Relaxed structures from a DFT study of the reaction HCOOH* → HCO* + OH* on Mo(110) precovered with 7.1 F per nm²

They can include metastable forms and reference structures, such as a clean host or a free molecule. Learned potentials proposed many of the starting structures, and made any amorphous part.

A slab (F8Mo64), relaxed in rev-vdW-DF2 with the first 32 atoms held:
72
Lattice="10.9074 0 0 -3.6358 10.2836 0 0 0 22.5" pbc="T T F"
Mo 0 0 6
Mo 2.727 0 6
Mo 5.454 0 6
Mo 8.181 0 6
Mo -0.909 2.571 6
Mo 1.818 2.571 6
Mo 4.545 2.571 6
Mo 7.272 2.571 6
Mo -1.818 5.142 6
Mo 0.909 5.142 6
Mo 3.636 5.142 6
Mo 6.363 5.142 6
Mo -2.727 7.713 6
Mo 0 7.713 6
Mo 2.727 7.713 6
Mo 5.454 7.713 6
Mo 0.909 1.285 8.226
Mo 3.636 1.285 8.226
Mo 6.363 1.285 8.226
Mo 9.089 1.285 8.226
Mo 0 3.856 8.226
Mo 2.727 3.856 8.226
Mo 5.454 3.856 8.226
Mo 8.181 3.856 8.226
Mo -0.909 6.427 8.226
Mo 1.818 6.427 8.226
Mo 4.545 6.427 8.226
Mo 7.272 6.427 8.226
Mo -1.818 8.998 8.226
Mo 0.909 8.998 8.226
Mo 3.636 8.998 8.226
Mo 6.363 8.998 8.226
Mo 2.735 0.005 10.437
Mo 7.276 2.568 10.448
Mo -2.716 7.706 10.45
Mo -3.621 10.265 10.447
Mo 4.535 10.275 10.448
Mo -0.891 2.556 10.489
Mo 1.816 2.567 10.478
Mo 4.57 2.567 10.465
Mo -1.792 5.12 10.478
Mo 3.646 5.128 10.468
Mo 6.372 5.139 10.466
Mo 0.898 5.158 10.475
Mo -0.001 7.718 10.487
Mo 2.713 7.725 10.477
Mo 5.465 7.695 10.458
Mo 1.819 10.278 10.491
Mo 3.705 1.231 12.631
Mo 1.021 1.273 12.625
Mo 6.352 1.255 12.629
Mo 9.189 1.254 12.58
Mo 8.084 3.835 12.59
Mo 2.658 3.952 12.58
Mo -1.001 6.351 12.617
Mo 4.46 6.509 12.614
Mo -1.785 8.954 12.637
Mo 6.294 9.095 12.608
Mo 5.556 3.692 12.677
Mo 7.399 6.344 12.659
Mo 1.987 6.434 12.664
Mo 0.713 9.027 12.68
Mo 3.823 8.983 12.668
Mo 0.12 3.849 12.77
F 9.201 2.848 14.081
F 3.871 3.096 14.094
F 5.718 5.646 14.066
F 7.511 8.224 14.103
F 1.392 7.759 14.216
F 3.101 10.191 14.24
F 0.901 2.517 14.311
F -0.258 5.32 14.276
